Relaxed structures from a DFT study of randomly placed interstitial N atoms in RuAl (Pm-3m); 11.8 per 100 lattice sites

They can include metastable forms, forms that only their symmetry keeps from distorting, and reference structures, such as a clean host or a free molecule. Many lattices were held, and may come from another functional. Learned potentials proposed many of the starting structures, and made any amorphous part.

A periodic cell (106 Al, 25 N and 106 Ru atoms), relaxed in PBEsol with the lattice free:
237
Lattice="0.0111 -12.3405 6.0579 3.0301 -6.1503 -12.0701 15.0954 3.0621 3.0103" pbc="T T T"
Al 4.501 -7.675 -10.535
Ru 3.111 -9.315 -9.127
Ru 6.067 -9.329 -9.074
Ru 12.08 -6.138 -9.094
Ru 3.042 -6.147 -9.028
Ru 5.985 -6.136 -8.996
Ru 8.968 -6.103 -9.034
Al 4.527 -10.829 -7.557
N 7.48 -9.519 -7.565
Al 4.507 -7.719 -7.566
Al 7.461 -7.708 -7.557
Al 13.717 -7.582 -7.608
Al 10.516 -7.399 -7.563
Al 13.659 -4.661 -7.607
Al 10.514 -4.575 -7.608
Al 4.546 -13.823 -7.523
Al 7.488 -11.302 -7.546
N 10.638 -9.256 -7.514
N 7.45 -5.915 -7.516
Al 16.708 -4.62 -7.548
Al 4.506 -4.531 -7.478
Al 7.539 -4.147 -7.445
Ru 3.119 -9.265 -6.058
Ru 6.076 -9.26 -6.078
Ru 12.168 -9.222 -6.089
Ru 3.066 -6.163 -6.065
Ru 15.232 -6.161 -6.095
Ru 8.977 -6.137 -6.056
Ru 12.04 -6.106 -6.128
Ru 12.115 -3.105 -6.052
Ru 15.137 -3.109 -6.064
Ru 3.05 -12.352 -5.979
Ru 5.968 -12.368 -5.98
Ru 9.087 -12.364 -5.983
Ru 12.174 -12.42 -6.038
Ru 9.101 -9.278 -6.042
Ru 15.141 -9.237 -5.993
Ru 6.016 -6.103 -6.023
Ru 3.001 -3.037 -5.975
Ru 9.063 -2.977 -5.966
Ru 3.025 -15.39 -5.942
Ru 5.985 -15.392 -5.935
Ru 6.017 -2.983 -5.929
N 4.494 -13.898 -5.746
Al 10.508 -4.621 -4.865
Al 13.575 -7.294 -4.774
Al 13.698 -4.825 -4.669
Al 4.582 -7.68 -4.568
Al 16.773 -7.712 -4.572
Al 10.5 -7.626 -4.591
Al 1.564 -4.723 -4.579
Al 16.771 -4.664 -4.609
N 13.649 -3.004 -4.583
Al 13.646 -1.2 -4.64
Al 7.486 -17.223 -4.514
N 7.51 -15.381 -4.493
Al 13.636 -14.402 -4.478
Al 10.612 -13.99 -4.521
Al 7.518 -13.552 -4.47
N 13.655 -12.619 -4.513
Al 4.501 -10.769 -4.487
Al 7.214 -10.764 -4.485
N 9.047 -10.758 -4.521
Al 10.895 -10.776 -4.548
Al 7.474 -7.645 -4.489
Al 4.523 -4.59 -4.52
Al 7.481 -4.568 -4.456
Al 10.676 -1.498 -4.548
Al 16.631 -1.535 -4.523
Al 4.473 -16.966 -4.401
Al 13.632 -10.804 -4.417
N 13.727 -9.011 -4.446
Al 16.628 -10.798 -4.224
Al 7.494 -1.527 -4.176
Al 4.506 -13.848 -3.982
Ru 3.086 -9.214 -3.07
Ru 9.062 -9.197 -3.079
Ru 12.125 -9.159 -3.067
Ru 3.107 -6.192 -3.081
Ru 15.408 -6.22 -3.083
Ru 12.133 -3.216 -3.108
Ru 15.175 -3.214 -3.115
Ru 12.07 -15.525 -3.002
Ru 6.044 -15.416 -2.964
Ru 9.043 -15.386 -3.026
Ru 18.094 -15.349 -2.961
Ru 12.13 -12.351 -3.032
Ru 15.11 -12.368 -2.99
Ru 9.161 -12.24 -3.028
Ru 6.013 -9.203 -3.038
Ru 15.187 -9.216 -2.984
Ru 8.979 -6.156 -2.98
Ru 6.038 -6.127 -2.988
Ru 11.833 -6.138 -2.994
N 10.479 -4.639 -3.021
Ru 2.961 -3.109 -3.014
Ru 15.165 -15.466 -2.946
Ru 3.016 -15.434 -2.912
Ru 3.035 -12.298 -2.946
Ru 6.039 -12.259 -2.936
N 13.611 -6.537 -2.915
Ru 5.962 -3.054 -2.938
Ru 9.136 -3.029 -2.935
Al 1.525 -10.726 -1.874
Al 7.548 -13.758 -1.765
Al 1.604 -7.735 -1.665
Al 1.597 -4.942 -1.571
N 13.667 -0.283 -1.554
Al 10.636 -14.173 -1.519
Al 13.642 -13.946 -1.501
N 10.585 -12.328 -1.517
Al 4.543 -10.777 -1.534
Al 13.649 -10.768 -1.476
Al 7.502 -10.708 -1.513
Al 10.621 -10.472 -1.54
Al 7.509 -7.774 -1.51
Al 10.497 -7.762 -1.47
Al 4.568 -7.732 -1.521
Al 16.718 -7.735 -1.514
Al 4.515 -4.662 -1.514
Al 13.614 -4.713 -1.474
Al 7.485 -4.593 -1.46
Al 16.73 -4.638 -1.546
N 1.504 -3.084 -1.513
Al 13.744 -2.056 -1.548
Al 11.102 -1.58 -1.541
Al 3.981 -1.477 -1.464
N 5.743 -1.549 -1.484
N 9.319 -1.487 -1.544
Al 1.359 -1.223 -1.498
Al 4.498 -13.865 -1.381
Al 16.622 -13.875 -1.436
Al 16.637 -10.798 -1.398
Al 7.523 -1.512 -1.417
Al 13.605 -7.794 -1.343
Al 10.534 -4.582 -1.171
Ru 3.125 -6.205 -0.059
Ru 15.11 -6.169 -0.099
Ru 15.191 -3.187 -0.055
Ru 3.015 -12.296 0.027
Ru 9.072 -12.332 0
Ru 12.068 -12.3 -0.045
Ru 15.147 -12.315 -0.022
N 1.54 -10.81 -0.049
Ru 3.017 -9.32 -0.05
Ru 5.979 -9.328 -0.007
Ru 9.028 -9.311 -0.007
Ru 12.109 -9.277 -0.009
Ru 15.139 -9.268 -0.014
Ru 6.058 -6.194 0.017
Ru 9.023 -6.203 0.028
Ru 12.024 -6.199 0.007
Ru 2.951 -3.133 0.038
Ru 12.151 -3.135 0.009
Ru 5.932 -3.041 0.046
Ru 5.961 -0.024 0.007
Ru 9.107 0.011 -0.01
Ru 12.226 0.029 -0.043
Ru 15.126 -0.006 -0.042
N 7.546 -13.781 0.066
Ru 6.027 -12.318 0.069
Ru 9.055 -3.004 0.059
Ru 2.893 0.055 0.073
Al 1.527 -7.668 0.981
Al 13.666 -10.764 1.434
Al 4.524 -7.835 1.449
Al 13.613 -7.731 1.414
Al 1.512 -4.703 1.432
Al 13.644 -4.63 1.405
Al 1.558 -13.831 1.545
Al 10.605 -10.813 1.522
Al 16.625 -10.81 1.507
Al 7.464 -8.112 1.524
Al 10.597 -8.062 1.483
N 7.5 -6.237 1.504
N 10.544 -6.189 1.511
Al 4.489 -4.682 1.468
Al 7.463 -4.379 1.451
Al 4.365 -1.552 1.511
Al 13.668 -1.602 1.467
Al 10.947 -1.46 1.469
Al 7.502 1.505 1.483
Al 10.675 1.471 1.497
Al 4.43 -13.835 1.593
Al 4.508 -10.822 1.555
Al 7.522 -10.844 1.584
Al 10.612 -4.335 1.565
Al 7.226 -1.467 1.559
N 9.098 -1.493 1.58
Al 13.618 1.585 1.552
Al 1.507 -10.737 1.779
N 1.544 -7.746 2.751
Ru 3.002 -6.276 2.942
Ru 15.111 -6.195 2.876
Ru 15.106 -3.088 2.897
Ru 9.132 -12.351 3.049
Ru 12.189 -12.313 2.987
Ru 15.165 -12.34 3.048
Ru 12.183 -9.292 2.997
Ru 15.131 -9.197 3.007
Ru 6.04 -6.279 2.994
Ru 12.057 -6.155 2.952
Ru 8.996 -3.025 3.027
Ru 12.084 -3.041 3.018
Ru 12.181 0.017 2.989
Ru 15.121 -0.022 2.951
Ru 5.962 -12.359 3.116
Ru 2.943 -12.263 3.057
Ru 5.948 -9.376 3.071
Ru 9.085 -9.353 3.052
Ru 2.968 -9.236 3.055
Ru 9.054 -6.287 3.058
Ru 5.992 -3.118 3.053
Al 13.619 -4.563 4.129
Al 13.649 -1.547 4.438
Al 10.681 -10.823 4.538
Al 13.721 -10.819 4.526
N 13.637 -9.029 4.5
N 9.057 -7.842 4.531
Al 10.899 -7.776 4.515
Al 13.64 -7.253 4.478
Al 7.54 -4.953 4.536
Al 10.627 -4.599 4.466
Al 1.466 -10.76 4.62
Al 4.409 -10.824 4.581
Al 7.472 -10.846 4.556
Al 7.218 -7.883 4.578
Al 4.495 -7.814 4.555
Ru 9.058 -9.382 6.009
Ru 12.168 -9.29 6.011
Ru 15.06 -9.161 6.035
N 13.511 -4.602 5.965
Ru 15.099 -3.142 5.976
Ru 5.956 -9.342 6.091
Ru 12.107 -6.13 6.106
Ru 15.085 -6.098 6.079
Al 13.596 -7.748 7.641

A periodic cell (106 Al, 25 N and 106 Ru atoms), relaxed in PBEsol with the lattice free:
237
Lattice="-3.0151 6.1042 -12.1393 3.0285 -12.2104 -6.0741 -15.1168 -3.0514 0.0107" pbc="T T T"
Al -10.89 -7.603 -16.789
N -3.026 -4.617 -16.772
N -13.606 -9.125 -16.714
Al -7.208 -7.706 -16.725
Al -4.508 -7.705 -16.73
N -9.049 -7.616 -16.708
Al -13.574 -7.287 -16.739
Al -4.856 -4.642 -16.735
Al -1.188 -4.534 -16.702
Ru -3.055 -3.045 -15.312
Ru -12.106 -9.209 -15.243
Ru -9.115 -9.103 -15.207
Ru -12.021 -6.077 -15.208
Ru -9.037 -6.111 -15.229
Ru -3.006 -6.084 -15.225
Ru 0.04 -6.098 -15.203
Ru -15.07 -6.047 -15.237
N -7.611 -4.632 -15.174
Ru -15.106 -3.065 -15.195
Ru -11.974 -3.086 -15.197
Ru -9.062 -3.085 -15.172
Ru -6.082 -3.056 -15.189
N -7.6 -1.516 -15.159
Ru -6.087 -6.059 -15.145
Al -4.548 -7.613 -13.992
Al -1.53 -1.544 -14.008
Al -1.472 -4.502 -13.781
Al -1.518 -7.611 -13.716
Al -13.564 -7.511 -13.734
Al -13.524 -4.575 -13.726
Al -4.49 -4.529 -13.693
Al -13.54 -1.886 -13.701
Al -16.629 -1.611 -13.723
Al -4.557 -1.613 -13.676
N -13.571 -0.053 -13.678
Al -13.627 -10.38 -13.581
Al -10.602 -7.59 -13.627
Al -7.554 -7.648 -13.614
Al -10.55 -4.578 -13.615
Al -10.563 -1.558 -13.613
Al -4.573 1.307 -13.628
Al -7.58 1.433 -13.594
Al -10.555 -10.643 -13.308
Al -7.614 -4.55 -13.318
Al -7.593 -1.554 -13.303
Ru -12.102 -9.086 -12.179
N -4.517 -7.59 -12.164
Ru -3.002 -6.084 -12.19
Ru -15.097 -5.975 -12.24
Ru -12.067 -6.04 -12.165
Ru -0.052 -5.987 -12.218
Ru -2.98 -3.008 -12.222
N -1.495 -1.482 -12.157
Ru -15.091 -0.098 -12.151
Ru -12.065 0.012 -12.182
Ru -15.197 2.993 -12.198
Ru -3.022 6.013 -12.158
Ru -9.031 -9.125 -12.135
Ru -6 -9.111 -12.124
Ru -3.023 -9.118 -12.12
Ru 0.02 -9.138 -12.121
Ru -9.066 -6.129 -12.126
Ru -5.974 -6.085 -12.074
Ru -12.063 -3.071 -12.126
Ru -6.015 -3.069 -12.06
Ru -15.146 -3.046 -12.092
Ru -3.049 -0.063 -12.133
Ru -9.082 -0.008 -12.068
Ru -6.032 2.916 -12.062
Ru -3.011 2.892 -12.094
Ru -9.009 2.97 -12.141
Ru -12.052 3.077 -12.144
Ru -9.133 -3.036 -12.037
Ru -6.01 -0.079 -12.047
N -4.54 1.423 -11.831
Al -13.587 -7.513 -10.967
Al -13.581 1.541 -10.939
Al -13.594 -10.582 -10.679
Al -1.472 -7.82 -10.656
Al -10.577 -7.603 -10.696
N -1.498 -5.981 -10.725
Al -16.687 1.23 -10.672
Al -4.517 -10.654 -10.581
Al -10.62 -10.6 -10.602
Al -7.505 -10.592 -10.623
Al -1.509 -10.479 -10.646
Al -7.598 -7.626 -10.581
N -6.058 -4.609 -10.643
Al -13.524 -4.532 -10.632
Al -10.641 -4.549 -10.588
Al -4.2 -4.465 -10.622
Al -1.418 -4.153 -10.636
N -15.105 -1.547 -10.618
Al -13.267 -1.54 -10.631
Al -10.597 -1.477 -10.601
Al -10.552 1.518 -10.629
Al -7.91 -4.564 -10.531
Al -7.579 -1.498 -10.536
Al -4.51 -1.542 -10.51
Al -1.819 1.401 -10.471
Al -7.572 1.47 -10.508
Al -4.517 4.468 -10.544
Al -4.47 -7.636 -10.321
Al -1.504 -1.453 -10.306
Al -4.558 1.491 -10.062
Ru -12.096 -9.059 -9.177
Ru -9.1 -9.139 -9.159
Ru -2.921 -6.073 -9.166
Ru 0.028 -5.964 -9.219
Ru -9.062 -12.197 -9.102
Ru -5.992 -12.176 -9.09
Ru -12.128 -12.126 -9.122
Ru -2.95 -9.16 -9.069
Ru -6.005 -9.095 -9.105
Ru 0.032 -9.137 -9.119
N -13.553 -7.529 -9.113
Ru -9.157 -6.112 -9.076
Ru -6.061 -6.091 -9.096
Ru -14.993 -5.995 -9.075
Ru -6.039 -3.085 -9.081
Ru -15.077 -3.02 -9.067
Ru -12.116 -3.014 -9.056
Ru -2.956 -3 -9.08
Ru -15.102 -0.003 -9.084
Ru -12.152 0.102 -9.089
N -13.626 1.58 -9.076
Ru -9.098 3.013 -9.071
Ru -12.082 -6.065 -9.04
Ru -9.119 -2.958 -9.043
Ru -6.063 -0.068 -9
Ru -9.119 0.026 -9.031
Ru -6.049 3.063 -9.044
Ru -2.978 3.06 -8.989
Ru -3.045 -0.066 -8.943
Al -10.625 -13.738 -7.617
N -7.542 -12.144 -7.648
Al -1.545 -10.999 -7.578
Al -4.524 -10.687 -7.646
Al 1.602 -10.737 -7.642
Al -10.579 -10.588 -7.625
Al -7.563 -10.316 -7.63
Al -13.544 -10.199 -7.603
N -1.491 -9.143 -7.596
N 1.553 -8.932 -7.627
Al -10.551 -7.894 -7.555
Al -7.613 -7.622 -7.611
Al -4.515 -7.599 -7.618
Al -1.443 -7.299 -7.617
Al -7.879 -4.565 -7.578
N -6.029 -4.618 -7.559
Al -4.19 -4.578 -7.634
Al -1.413 -4.461 -7.637
Al -10.936 -1.411 -7.562
Al -7.524 1.533 -7.567
N -10.61 -6.047 -7.528
Al -13.582 -4.47 -7.493
Al -10.668 -4.214 -7.49
Al -13.651 -1.551 -7.484
Al -4.511 -1.574 -7.541
Al -1.459 -1.559 -7.505
Al -7.29 -1.519 -7.506
N -9.113 -1.434 -7.533
N -16.597 -0.017 -7.537
Al -1.533 1.197 -7.483
Al -4.581 1.519 -7.456
Al -10.594 1.578 -7.511
Al -13.544 -7.547 -7.256
Ru -9.091 -12.153 -6.179
Ru -6.077 -12.268 -6.131
Ru -3.03 -12.286 -6.128
Ru 0.052 -12.284 -6.07
Ru -12.095 -12.148 -6.15
Ru -2.983 -9.158 -6.147
Ru 0.035 -9.207 -6.117
Ru -6.031 -9.125 -6.111
Ru -6.097 -6.114 -6.136
Ru -3.017 -6.13 -6.145
Ru 0.038 -6.102 -6.09
Ru -6.054 -3.139 -6.1
Ru -3.005 -3.052 -6.11
Ru 0.076 -3.005 -6.058
Ru -12.039 -9.122 -6.017
Ru -9.053 -9.133 -6.049
Ru -9.105 -6.089 -6.032
Ru -12.049 -6.029 -5.983
Ru -15.146 -3.096 -5.993
Ru -12.141 -2.972 -5.956
Ru -9.053 -2.978 -6.046
Ru -3.055 -0.069 -5.966
Ru -15.169 0.03 -6.039
Ru -12.124 0.042 -5.954
Ru -6.021 -0.009 -5.991
Ru -9.042 0.061 -6.019
Al -1.493 -4.562 -5.035
Al -4.559 -10.697 -4.911
Al -4.53 -7.617 -4.88
Al -1.539 -7.623 -4.652
Al -10.53 -10.623 -4.558
Al -7.566 -10.65 -4.633
Al -7.576 -7.639 -4.603
Al 1.552 -7.578 -4.617
Al -4.527 -4.675 -4.646
Al -7.596 -4.6 -4.554
Al -1.499 -1.636 -4.573
Al -10.541 -7.674 -4.506
Al -13.535 -7.639 -4.536
Al -13.622 -4.602 -4.498
Al -10.547 -4.504 -4.512
Al -4.531 -1.936 -4.544
Al -7.487 -1.589 -4.514
Al -13.98 -1.542 -4.499
N -12.145 -1.476 -4.467
Al -10.297 -1.513 -4.494
N -4.545 -0.107 -4.492
Al -1.567 1.472 -4.541
N -1.518 -4.69 -3.271
Ru -6.061 -6.176 -3.067
Ru -3.053 -6.202 -3.071
Ru -0.057 -6.163 -3.115
Ru -6.023 -3.196 -3.057
Ru -3.019 -3.245 -3.062
Ru 0.013 -3.184 -3.072
Ru -12.081 -6.106 -3.011
Ru -9.036 -6.121 -3.033
Ru -15.18 -3.16 -2.979
Ru -9.007 -3.061 -3.041
Ru -12.158 -3.034 -3.022
Ru -6.038 -0.062 -3.04
Ru -3.026 -0.101 -2.979
Al -10.557 -4.33 -1.594
Al -7.467 -1.628 -1.559
Al -13.642 -4.712 -1.547
Al -7.511 -4.591 -1.498
Al -1.525 -2.091 -1.515
Al -10.581 -1.779 -1.543
Al -4.539 -1.733 -1.512
N -1.531 -0.329 -1.474

A periodic cell (106 Al, 25 N and 106 Ru atoms), relaxed in PBEsol with the lattice free:
237
Lattice="0.0263 -6.0511 12.2418 -9.0835 9.0746 6.1003 -12.1399 -9.0782 -3.0874" pbc="T T T"
Al -10.664 -7.579 -1.719
Al -13.622 -7.58 -1.643
N -10.629 -4.533 -0.339
Ru -12.152 -8.982 -0.114
Ru -15.053 -6.11 -0.102
Ru -12.059 -6.037 -0.141
Ru -9.132 -6.036 -0.085
N -7.566 -4.582 -0.057
Ru -9.099 -3.077 -0.034
Ru -6.133 -3.105 -0.014
Al -13.535 -4.551 1.154
Al -13.598 -7.525 1.408
Al -10.642 -7.519 1.449
Al -16.144 -4.494 1.413
Al -1.215 -1.499 1.446
Al -10.622 -4.526 1.473
Al -13.542 -1.533 1.494
Al -10.59 -1.547 1.502
N -3.052 -1.485 1.546
Al -4.606 1.495 1.507
Al -4.615 -4.494 1.589
Al -7.623 -1.55 1.603
Al -4.903 -1.591 1.59
Al -7.604 -4.509 1.797
Ru -18.227 -0.026 2.927
Ru -9.118 -9.088 2.99
Ru -12.231 -9.025 2.992
N -13.632 -4.494 3.004
Ru -18.147 -3.036 2.974
Ru -3.056 -3.009 3.019
Ru -3.102 -0.002 3.044
Ru -9.119 3.008 3.029
Ru -6.038 3.026 3.035
Ru -15.064 -6.022 3.054
Ru -12.114 -6.026 3.052
Ru -9.161 -6.01 3.051
Ru -6.128 -6.018 3.056
Ru -6.143 -3.051 3.135
Ru -15.028 -2.972 3.092
Ru -12.068 -3.014 3.101
Ru -9.13 -3.016 3.143
Ru -12.017 -0.076 3.074
Ru -15.142 -0.042 3.063
Ru -9.056 -0.023 3.093
Ru -6.093 0.004 3.13
N -10.552 1.471 3.086
N -10.583 -4.505 3.277
Al -7.583 -7.591 4.231
Al -1.482 -1.477 4.247
Al -10.632 -7.645 4.254
Al -17.011 1.512 4.414
Al -10.684 -10.544 4.538
Al -16.662 -4.489 4.539
Al -19.723 -1.46 4.468
Al -13.68 4.534 4.509
N -9.336 4.547 4.504
N -5.772 4.564 4.545
Al -13.69 -7.564 4.612
Al -4.575 -4.573 4.602
Al -4.609 -1.846 4.628
Al -17.024 -1.478 4.553
N -15.174 -1.521 4.568
N -4.559 0.001 4.598
N -15.156 1.547 4.568
Al -13.306 1.512 4.611
Al -7.563 1.516 4.634
Al -4.441 1.833 4.553
Al -7.552 4.456 4.582
Al -11.101 4.589 4.591
Al -7.56 -4.534 4.684
Al -13.304 -1.519 4.655
Al -7.574 -1.548 4.677
Al -10.501 -1.531 4.756
Al -13.736 -10.584 4.873
Al -13.597 -4.534 4.868
Al -10.593 1.497 4.928
Al -10.474 -4.506 5.047
Ru -0.041 -2.948 6.036
Ru -18.213 0.088 6.042
Ru -15.239 2.998 6.029
Ru -9.099 6.041 6
Ru -12.195 -12.049 6.09
Ru -15.227 -9.052 6.118
Ru -9.099 -9.113 6.078
Ru -12.167 -9.02 6.106
N -10.638 -7.612 6.081
N -7.48 -7.632 6.067
Ru -6.087 -6.11 6.119
Ru -15.176 -6.009 6.052
Ru -18.238 -3.035 6.061
Ru -15.19 -2.955 6.07
Ru -2.993 -3.025 6.119
N -1.554 -1.497 6.112
Ru -15.137 0.038 6.092
Ru -6.007 0.019 6.137
Ru -3.031 0.009 6.083
Ru -12.193 3.079 6.131
Ru -9.112 3.092 6.065
Ru -5.985 3.079 6.059
Ru -12.244 6.091 6.133
Ru -9.042 -6.151 6.156
Ru -12.071 -6.089 6.187
Ru -12.08 -3.052 6.214
Ru -6.036 -3.093 6.222
Ru -12.091 -0.025 6.191
Ru -9.039 0.008 6.156
Ru -8.999 -3.045 6.268
Al -10.658 -10.607 7.537
Al -19.749 -1.148 7.515
Al -7.595 1.538 7.533
Al -7.602 4.601 7.533
Al -16.549 -7.259 7.613
Al -13.974 -4.574 7.636
Al -16.661 -4.439 7.577
N -19.733 -2.974 7.595
Al -16.757 -1.483 7.583
Al -10.521 -1.483 7.647
Al -7.525 -1.478 7.648
N -13.647 0.042 7.6
Al -16.76 1.542 7.602
Al -4.49 1.538 7.585
Al -10.649 1.6 7.641
Al -10.645 4.59 7.595
Al -13.711 -10.629 7.654
Al -13.721 -7.556 7.653
Al -4.52 -7.562 7.653
N -12.133 -4.594 7.692
Al -10.266 -4.63 7.747
Al -7.491 -4.625 7.718
Al -4.544 -4.573 7.68
Al -1.609 -4.549 7.704
Al -13.627 -1.789 7.683
Al -4.571 -1.566 7.69
Al -13.659 1.869 7.685
Al -10.578 -7.625 7.929
Al -7.483 -7.622 7.922
Ru -6.087 3.04 8.865
Ru -12.191 -12.155 9.036
Ru -9.103 -12.142 8.976
Ru -15.171 -0.014 9.044
Ru -9.135 3.095 9.015
Ru -6.009 -9.157 9.145
Ru -12.204 -9.06 9.101
Ru -9.064 -9.115 9.098
Ru -18.249 -3.038 9.117
Ru -15.186 -2.996 9.13
Ru -12.161 0.036 9.127
Ru -9.186 0.086 9.07
Ru -9.05 6.06 9.089
Ru -15.175 -9.069 9.182
Ru -12.116 -6.084 9.155
Ru -9.028 -6.149 9.194
Ru -5.997 -6.108 9.19
Ru -3.053 -6.082 9.215
Ru -15.182 -6.042 9.205
Ru -12.01 -3.074 9.158
Ru -9.066 -3.06 9.224
Ru -6.093 -3.051 9.241
Ru -3.098 -3.075 9.181
Ru -6.118 0.031 9.156
Ru -12.14 3.113 9.158
Ru -18.142 -5.918 9.393
Al -10.654 -10.646 10.129
Al -7.622 -10.639 10.323
Al -13.645 -4.536 10.388
Al -7.785 -1.365 10.503
Al -13.633 -10.616 10.554
Al -13.617 -7.568 10.631
Al -10.57 -7.641 10.642
Al -16.645 -1.494 10.596
Al -13.655 -1.467 10.627
Al -13.625 1.564 10.644
Al -7.886 1.716 10.566
Al -7.662 4.283 10.626
Al -10.645 4.543 10.629
Al -7.517 -7.679 10.678
Al -4.573 -7.605 10.69
Al -7.529 -4.969 10.743
Al -10.513 -4.897 10.687
Al -4.539 -4.661 10.743
Al -1.566 -4.567 10.681
Al -20.089 -4.463 10.701
N -10.632 -3.016 10.701
Al -10.636 -1.16 10.674
Al -10.694 1.611 10.665
N -6.117 2.753 10.707
Al -16.539 -7.465 10.842
N -18.221 -4.468 10.766
Al -16.356 -4.478 10.75
N -7.495 -3.149 10.761
Al -4.486 -1.81 10.75
N -4.647 0.023 10.797
N -7.107 0.185 11.143
Ru -18.157 -2.96 12.131
Ru -12.024 -9.072 12.154
Ru -15.021 -9.009 12.183
Ru -9.055 -6.225 12.239
Ru -12.11 -6.114 12.195
N -13.557 -4.517 12.22
Ru -12.061 -3.078 12.175
Ru -3.036 -3.131 12.237
Ru -15.043 -2.98 12.232
Ru -9.085 -3.044 12.225
Ru -15.148 -0.037 12.169
Ru -12.174 0.016 12.193
Ru -9.111 0.078 12.199
Ru -12.168 3.063 12.222
Ru -9.178 3.111 12.214
Ru -6.055 -6.157 12.283
Ru -3.044 -6.091 12.29
Ru -18.151 -6.024 12.266
Ru -15.062 -6.012 12.286
Ru -6.071 -3.08 12.273
Ru -5.773 -0.014 12.57
Al -10.517 -4.673 13.485
Al -16.603 -7.528 13.726
Al -19.765 -4.54 13.665
Al -16.638 -4.545 13.73
Al -16.616 -1.55 13.698
Al -10.651 -1.444 13.696
Al -10.668 1.546 13.739
Al -7.545 -4.659 13.765
Al -7.567 -1.784 13.765
Al -4.366 -1.651 13.828
Al -13.577 -1.505 13.765
N -7.464 0.056 13.817
Al -7.665 1.867 13.8
Al -13.551 -4.647 14.043
Ru -12.057 -3.08 15.214
Ru -12.125 0.009 15.241
Ru -15.102 -3.099 15.251
Ru -9.029 -0.05 15.261
Ru -5.967 -0.009 15.332
Ru -9.155 3.022 15.305
Al -10.649 1.516 16.791
Al -7.565 1.567 16.785
Ru -9.077 3.016 18.254
